Relaxed structures from a DFT study of CH2CHCHCO adsorbed on Ir(211)

They can include metastable forms and reference structures, such as a clean host or a free molecule. Learned potentials proposed many of the starting structures, and made any amorphous part.

A slab (C4H4Ir72O), relaxed in rev-vdW-DF2 with the first 36 atoms held:
81
Lattice="10.5678 0 0 -2.1136 10.3543 0 0 0 25" pbc="T T F"
Ir 9.511 0.863 6
Ir 7.397 2.589 6
Ir 5.284 4.314 6
Ir 3.17 6.04 6
Ir 1.057 7.766 6
Ir -1.057 9.492 6
Ir 3.523 0 6.788
Ir 1.409 1.726 6.788
Ir -0.705 3.451 6.788
Ir 7.75 5.177 6.788
Ir 5.636 6.903 6.788
Ir 3.523 8.629 6.788
Ir 5.988 0.863 7.575
Ir 3.875 2.589 7.575
Ir 1.761 4.314 7.575
Ir -0.352 6.04 7.575
Ir 8.102 7.766 7.575
Ir 5.988 9.492 7.575
Ir 0 0 8.363
Ir 8.454 1.726 8.363
Ir 6.341 3.451 8.363
Ir 4.227 5.177 8.363
Ir 2.114 6.903 8.363
Ir 0 8.629 8.363
Ir 2.466 0.863 9.151
Ir 0.352 2.589 9.151
Ir 8.806 4.314 9.151
Ir 6.693 6.04 9.151
Ir 4.579 7.766 9.151
Ir 2.466 9.492 9.151
Ir 7.045 0 9.938
Ir 4.932 1.726 9.938
Ir 2.818 3.451 9.938
Ir 0.705 5.177 9.938
Ir -1.409 6.903 9.938
Ir 7.045 8.629 9.938
Ir 9.494 0.846 10.719
Ir 7.383 2.571 10.722
Ir 5.268 4.296 10.717
Ir 3.153 6.023 10.718
Ir 1.041 7.744 10.718
Ir -1.073 9.473 10.713
Ir 1.393 1.707 11.456
Ir 9.838 3.433 11.462
Ir 7.732 5.155 11.454
Ir 5.614 6.884 11.458
Ir 3.504 8.609 11.458
Ir 1.39 10.323 11.464
Ir 6.001 0.873 12.259
Ir 3.89 2.589 12.26
Ir 1.759 4.327 12.256
Ir -0.354 6.061 12.275
Ir 8.112 7.771 12.257
Ir 5.992 9.498 12.284
Ir 0.014 0.014 13.107
Ir 8.455 1.73 13.141
Ir 6.344 3.45 13.148
Ir 2.104 6.903 13.146
Ir -0.002 8.627 13.14
Ir 4.23 5.179 13.151
Ir 2.456 0.857 13.777
Ir 0.348 2.576 13.777
Ir 8.8 4.318 13.792
Ir 6.679 6.009 13.761
Ir 4.529 7.739 13.765
Ir 2.453 9.483 13.786
Ir 4.87 1.665 14.507
Ir 2.758 3.383 14.5
Ir 0.662 5.095 14.506
Ir 7.004 8.567 14.507
Ir 9.072 6.852 14.578
Ir 4.888 10.261 14.595
C 7.949 8.96 16.401
H 8.398 9.958 16.358
C 8.874 7.803 16.505
C 5.616 10.059 16.487
C 6.524 8.853 16.57
H -0.673 8.092 16.789
H 6.074 7.968 17.037
H 8.492 6.979 17.129
O 7.438 0.464 17.382

A slab (C4H4Ir72O), relaxed in rev-vdW-DF2 with the first 36 atoms held:
81
Lattice="10.5678 0 0 -2.1136 10.3543 0 0 0 25" pbc="T T F"
Ir 9.511 0.863 6
Ir 7.397 2.589 6
Ir 5.284 4.314 6
Ir 3.17 6.04 6
Ir 1.057 7.766 6
Ir -1.057 9.492 6
Ir 3.523 0 6.788
Ir 1.409 1.726 6.788
Ir -0.705 3.451 6.788
Ir 7.75 5.177 6.788
Ir 5.636 6.903 6.788
Ir 3.523 8.629 6.788
Ir 5.988 0.863 7.575
Ir 3.875 2.589 7.575
Ir 1.761 4.314 7.575
Ir -0.352 6.04 7.575
Ir 8.102 7.766 7.575
Ir 5.988 9.492 7.575
Ir 0 0 8.363
Ir 8.454 1.726 8.363
Ir 6.341 3.451 8.363
Ir 4.227 5.177 8.363
Ir 2.114 6.903 8.363
Ir 0 8.629 8.363
Ir 2.466 0.863 9.151
Ir 0.352 2.589 9.151
Ir 8.806 4.314 9.151
Ir 6.693 6.04 9.151
Ir 4.579 7.766 9.151
Ir 2.466 9.492 9.151
Ir 7.045 0 9.938
Ir 4.932 1.726 9.938
Ir 2.818 3.451 9.938
Ir 0.705 5.177 9.938
Ir -1.409 6.903 9.938
Ir 7.045 8.629 9.938
Ir 9.496 0.843 10.719
Ir 7.386 2.568 10.717
Ir 5.272 4.291 10.714
Ir 3.154 6.019 10.722
Ir 1.039 7.748 10.714
Ir -1.075 9.471 10.713
Ir 1.39 1.708 11.455
Ir 9.852 3.431 11.466
Ir 7.738 5.154 11.456
Ir 5.618 6.876 11.452
Ir 3.506 8.608 11.454
Ir 1.388 10.333 11.457
Ir 5.99 0.88 12.259
Ir 3.863 2.613 12.274
Ir 1.766 4.324 12.286
Ir -0.333 6.039 12.288
Ir 8.132 7.754 12.289
Ir 6.004 9.495 12.257
Ir 6.345 3.458 13.15
Ir 4.237 5.181 13.134
Ir 2.12 6.912 13.12
Ir 0.01 8.635 13.127
Ir -2.108 10.348 13.141
Ir 8.465 1.733 13.156
Ir 2.453 0.844 13.774
Ir 0.35 2.543 13.775
Ir 8.774 4.292 13.77
Ir 6.673 6.029 13.77
Ir 4.569 7.758 13.773
Ir 2.467 9.473 13.77
Ir 4.892 1.628 14.492
Ir 9.058 6.913 14.548
Ir 6.97 8.562 14.501
Ir 4.877 10.284 14.499
Ir 2.829 3.358 14.568
Ir 0.655 5.152 14.598
H 2.855 5.733 16.294
C 0.142 5.969 16.285
C 2.325 4.799 16.494
O -0.762 6.756 16.625
C 3.105 3.601 16.669
C 0.92 4.881 16.795
H 4.166 3.747 16.894
H 2.642 2.771 17.214
H 0.426 4.07 17.343

A slab (C4H4Ir72O), relaxed in rev-vdW-DF2 with the first 36 atoms held:
81
Lattice="10.5678 0 0 -2.1136 10.3543 0 0 0 25" pbc="T T F"
Ir 9.511 0.863 6
Ir 7.397 2.589 6
Ir 5.284 4.314 6
Ir 3.17 6.04 6
Ir 1.057 7.766 6
Ir -1.057 9.492 6
Ir 3.523 0 6.788
Ir 1.409 1.726 6.788
Ir -0.705 3.451 6.788
Ir 7.75 5.177 6.788
Ir 5.636 6.903 6.788
Ir 3.523 8.629 6.788
Ir 5.988 0.863 7.575
Ir 3.875 2.589 7.575
Ir 1.761 4.314 7.575
Ir -0.352 6.04 7.575
Ir 8.102 7.766 7.575
Ir 5.988 9.492 7.575
Ir 0 0 8.363
Ir 8.454 1.726 8.363
Ir 6.341 3.451 8.363
Ir 4.227 5.177 8.363
Ir 2.114 6.903 8.363
Ir 0 8.629 8.363
Ir 2.466 0.863 9.151
Ir 0.352 2.589 9.151
Ir 8.806 4.314 9.151
Ir 6.693 6.04 9.151
Ir 4.579 7.766 9.151
Ir 2.466 9.492 9.151
Ir 7.045 0 9.938
Ir 4.932 1.726 9.938
Ir 2.818 3.451 9.938
Ir 0.705 5.177 9.938
Ir -1.409 6.903 9.938
Ir 7.045 8.629 9.938
Ir 9.502 0.852 10.703
Ir 7.38 2.57 10.717
Ir 5.272 4.296 10.713
Ir 3.161 6.017 10.709
Ir 1.035 7.748 10.716
Ir -1.067 9.467 10.722
Ir 3.502 8.6 11.443
Ir 1.4 1.69 11.476
Ir 9.842 3.435 11.458
Ir 7.729 5.148 11.458
Ir 5.622 6.879 11.454
Ir 1.377 10.318 11.468
Ir 6.003 9.502 12.245
Ir 5.99 0.867 12.251
Ir 3.862 2.573 12.266
Ir 1.752 4.338 12.268
Ir -0.35 6.054 12.271
Ir 8.124 7.763 12.275
Ir 10.547 0.014 13.093
Ir 8.461 1.722 13.136
Ir 6.334 3.453 13.131
Ir 4.229 5.177 13.138
Ir 2.13 6.909 13.093
Ir 0.016 8.64 13.358
Ir 2.465 0.88 13.846
Ir 0.336 2.59 13.784
Ir 8.792 4.283 13.778
Ir 6.664 6.008 13.775
Ir 4.568 7.752 13.768
Ir 2.528 9.488 13.774
Ir 4.912 1.681 14.504
Ir 2.782 3.411 14.499
Ir 0.682 5.121 14.536
Ir 6.948 8.559 14.488
Ir 4.9 10.287 14.499
Ir 9.014 6.824 14.578
C -0.137 8.99 15.318
O -0.067 10.189 15.717
H 1.997 6.971 16.023
C -0.689 7.933 16.185
C 1.261 6.192 16.255
C -0.112 6.626 16.453
H -1.385 8.312 16.942
H 1.625 5.471 16.997
H -0.698 6.038 17.165

A slab (C4H4Ir72O), relaxed in rev-vdW-DF2 with the first 36 atoms held:
81
Lattice="10.5678 0 0 -2.1136 10.3543 0 0 0 25" pbc="T T F"
Ir 9.511 0.863 6
Ir 7.397 2.589 6
Ir 5.284 4.314 6
Ir 3.17 6.04 6
Ir 1.057 7.766 6
Ir -1.057 9.492 6
Ir 3.523 0 6.788
Ir 1.409 1.726 6.788
Ir -0.705 3.451 6.788
Ir 7.75 5.177 6.788
Ir 5.636 6.903 6.788
Ir 3.523 8.629 6.788
Ir 5.988 0.863 7.575
Ir 3.875 2.589 7.575
Ir 1.761 4.314 7.575
Ir -0.352 6.04 7.575
Ir 8.102 7.766 7.575
Ir 5.988 9.492 7.575
Ir 0 0 8.363
Ir 8.454 1.726 8.363
Ir 6.341 3.451 8.363
Ir 4.227 5.177 8.363
Ir 2.114 6.903 8.363
Ir 0 8.629 8.363
Ir 2.466 0.863 9.151
Ir 0.352 2.589 9.151
Ir 8.806 4.314 9.151
Ir 6.693 6.04 9.151
Ir 4.579 7.766 9.151
Ir 2.466 9.492 9.151
Ir 7.045 0 9.938
Ir 4.932 1.726 9.938
Ir 2.818 3.451 9.938
Ir 0.705 5.177 9.938
Ir -1.409 6.903 9.938
Ir 7.045 8.629 9.938
Ir 9.492 0.846 10.714
Ir 7.38 2.569 10.714
Ir 5.267 4.296 10.717
Ir 3.155 6.02 10.716
Ir 1.042 7.744 10.713
Ir -1.075 9.473 10.719
Ir 1.386 1.704 11.454
Ir 9.842 3.434 11.454
Ir 7.728 5.159 11.465
Ir 5.626 6.882 11.459
Ir 3.507 8.603 11.456
Ir 1.392 10.334 11.453
Ir 6.001 0.865 12.266
Ir 3.877 2.604 12.257
Ir 1.748 4.341 12.277
Ir -0.364 6.056 12.278
Ir 8.129 7.763 12.297
Ir 6.004 9.493 12.259
Ir 0.002 0.003 13.13
Ir 8.456 1.722 13.141
Ir 6.34 3.452 13.149
Ir 4.227 5.182 13.144
Ir 2.112 6.915 13.136
Ir 0.016 8.65 13.11
Ir 2.46 0.859 13.774
Ir 0.336 2.565 13.771
Ir 8.787 4.274 13.767
Ir 6.662 6.011 13.777
Ir 4.554 7.751 13.772
Ir 2.456 9.487 13.775
Ir 4.867 1.66 14.5
Ir 2.75 3.378 14.5
Ir 0.682 5.078 14.528
Ir 4.859 10.296 14.502
Ir 9.163 6.853 14.566
Ir 6.946 8.594 14.575
C -0.182 6.411 16.421
C 8.645 8.157 16.376
H -1.152 8.936 16.383
H 0.591 7.175 16.543
C 7.245 8.674 16.52
C 9.004 6.793 16.663
H 0.092 5.414 16.813
H 8.277 6.091 17.078
O 6.629 9.029 17.493

A slab (C4H4Ir72O), relaxed in rev-vdW-DF2 with the first 36 atoms held:
81
Lattice="10.5678 0 0 -2.1136 10.3543 0 0 0 25" pbc="T T F"
Ir 9.511 0.863 6
Ir 7.397 2.589 6
Ir 5.284 4.314 6
Ir 3.17 6.04 6
Ir 1.057 7.766 6
Ir -1.057 9.492 6
Ir 3.523 0 6.788
Ir 1.409 1.726 6.788
Ir -0.705 3.451 6.788
Ir 7.75 5.177 6.788
Ir 5.636 6.903 6.788
Ir 3.523 8.629 6.788
Ir 5.988 0.863 7.575
Ir 3.875 2.589 7.575
Ir 1.761 4.314 7.575
Ir -0.352 6.04 7.575
Ir 8.102 7.766 7.575
Ir 5.988 9.492 7.575
Ir 0 0 8.363
Ir 8.454 1.726 8.363
Ir 6.341 3.451 8.363
Ir 4.227 5.177 8.363
Ir 2.114 6.903 8.363
Ir 0 8.629 8.363
Ir 2.466 0.863 9.151
Ir 0.352 2.589 9.151
Ir 8.806 4.314 9.151
Ir 6.693 6.04 9.151
Ir 4.579 7.766 9.151
Ir 2.466 9.492 9.151
Ir 7.045 0 9.938
Ir 4.932 1.726 9.938
Ir 2.818 3.451 9.938
Ir 0.705 5.177 9.938
Ir -1.409 6.903 9.938
Ir 7.045 8.629 9.938
Ir 9.495 0.841 10.719
Ir 7.381 2.57 10.713
Ir 5.266 4.297 10.719
Ir 3.156 6.023 10.722
Ir 1.04 7.747 10.717
Ir -1.074 9.474 10.718
Ir 1.39 1.706 11.458
Ir 9.844 3.42 11.464
Ir 7.733 5.158 11.455
Ir 5.611 6.884 11.462
Ir 3.505 8.606 11.454
Ir 1.387 10.335 11.458
Ir 5.998 0.867 12.258
Ir 3.878 2.595 12.284
Ir 1.773 4.324 12.259
Ir -0.338 6.04 12.26
Ir 8.099 7.778 12.256
Ir 5.986 9.512 12.275
Ir 10.558 0 13.146
Ir 8.452 1.723 13.14
Ir 6.354 3.465 13.107
Ir 4.227 5.18 13.142
Ir 2.117 6.901 13.147
Ir 0.002 8.63 13.151
Ir 2.415 0.835 13.765
Ir 0.339 2.58 13.786
Ir 8.796 4.309 13.777
Ir 6.689 6.027 13.777
Ir 4.573 7.769 13.791
Ir 2.452 9.459 13.761
Ir 4.89 1.663 14.506
Ir 0.642 5.116 14.507
Ir 9.098 6.834 14.5
Ir 7.002 8.546 14.506
Ir 2.773 3.357 14.596
Ir 4.844 10.302 14.578
C 5.827 2.047 16.406
H 6.275 3.046 16.371
C 6.753 0.892 16.508
C 3.492 3.141 16.49
C 4.402 1.937 16.57
H 7.773 1.181 16.796
H 3.952 1.049 17.031
H 6.371 0.065 17.128
O 3.191 3.893 17.389
